Relaxed crystal structures

BaHBr (P4/nmm), relaxed in r2SCAN:
{"group": "P4/nmm", "origin": 2, "cell": {"a": 4.547, "c": 7.405}, "sites": [["Ba", "2c", 0.25, 0.25, 0.1939], ["H", "2a", 0.75, 0.25, 0], ["Br", "2c", 0.25, 0.25, 0.6568]]}

BaHI (P4/nmm), relaxed in r2SCAN:
{"group": "P4/nmm", "origin": 2, "cell": {"a": 4.74, "c": 7.819}, "sites": [["Ba", "2c", 0.25, 0.25, 0.172], ["H", "2a", 0.75, 0.25, 0], ["I", "2c", 0.25, 0.25, 0.6605]]}

RaHBr (P4/nmm), relaxed in r2SCAN:
{"group": "P4/nmm", "origin": 2, "cell": {"a": 4.704, "c": 7.551}, "sites": [["Ra", "2c", 0.25, 0.25, 0.1957], ["H", "2a", 0.75, 0.25, 0], ["Br", "2c", 0.25, 0.25, 0.6581]]}

RaHBr (Pnma), relaxed in r2SCAN:
{"group": "Pnma", "cell": {"a": 8.09, "b": 4.831, "c": 8.395}, "sites": [["Ra", "4c", 0.2024, 0.25, 0.0965], ["H", "4c", 0.3522, 0.25, 0.4253], ["Br", "4c", 0.501, 0.25, 0.812]]}

RaHBr (P-6m2), relaxed in r2SCAN:
{"group": "P-6m2", "cell": {"a": 4.553, "c": 4.829}, "sites": [["Ra", "1a", 0, 0, 0], ["H", "1c", "1/3", "2/3", 0], ["Br", "1f", "2/3", "1/3", 0.5]]}
